Relaxed point defects in Al2Sr7Se9 (P312)

Each is one defect in a periodic cell, named by the atoms that it adds and removes. Nearby atoms may have rearranged, and its site needn't be the most stable one. Unless it was free, the lattice is the bulk crystal's, which may come from another functional.

One Se vacancy (Al8Se35Sr28), relaxed in r2SCAN+rVV10:
71
Lattice="0 0 11.4536 14.9495 0 11.4536 -7.4747 12.9466 11.4536" pbc="T T T"
Al -0.004 0.021 1.234
Se -1.11 2.095 2.028
Sr 4.926 0.015 3.891
Sr 1.28 2.191 3.888
Se 7.465 0 5.725
Sr 2.539 0.01 7.547
Se 1.105 2.05 9.382
Se 8.567 2.055 9.416
Se -2.486 4.474 9.428
Se -2.631 8.53 9.446
Al 7.461 -0.001 10.208
Al -3.697 6.462 10.377
Sr 0.02 4.208 11.358
Sr -3.752 10.767 11.463
Al 3.725 6.482 12.687
Al -3.411 6.43 12.903
Se 6.35 2.042 13.486
Se 2.444 4.521 13.486
Se 6.052 6.394 13.486
Se -4.822 8.545 13.457
Se 2.624 8.536 13.501
Se -5.151 12.891 13.482
Sr 12.394 0.041 15.335
Sr 8.763 2.211 15.319
Sr 4.996 4.251 15.334
Sr 12.42 4.295 15.33
Sr 1.235 10.745 15.35
Sr 1.3 6.517 15.424
Sr -2.501 8.658 15.359
Se -0.013 4.348 17.148
Se 14.944 0.002 17.163
Se 3.729 2.16 17.172
Se 11.205 2.179 17.169
Se 7.477 4.328 17.181
Se 3.768 6.479 17.198
Se 11.202 6.475 17.209
Se -0.019 8.617 17.164
Se -3.748 10.777 17.184
Sr 10.006 0.036 19.004
Sr 6.182 2.193 19.012
Sr 13.649 2.194 18.995
Sr 2.495 4.263 19.008
Sr 9.966 4.272 19.047
Sr -1.224 6.502 19.038
Sr 6.317 6.502 19.046
Sr 2.436 8.671 19.024
Sr -1.262 10.727 19.028
Se 4.971 4.494 20.872
Se 1.395 6.383 20.871
Se 8.919 6.39 20.937
Se 4.828 8.539 20.867
Se -6.252 10.967 20.866
Se 1.234 10.968 20.861
Se -2.345 12.871 20.864
Al 3.737 6.473 21.657
Sr 7.513 4.315 22.928
Sr 3.728 10.803 22.899
Al -0.014 12.933 24.147
Se 9.966 4.455 24.929
Se 6.225 10.99 24.932
Se 2.321 12.859 24.939
Se -1.244 10.944 24.95
Sr 8.704 6.501 26.747
Sr 5.048 8.673 26.79
Sr 8.733 10.714 26.761
Se 7.489 8.625 28.63
Se 3.731 10.79 28.627
Sr 9.923 8.641 30.51
Sr 6.227 10.732 30.452
Se 5.137 12.87 32.306
Al 7.463 12.94 33.108
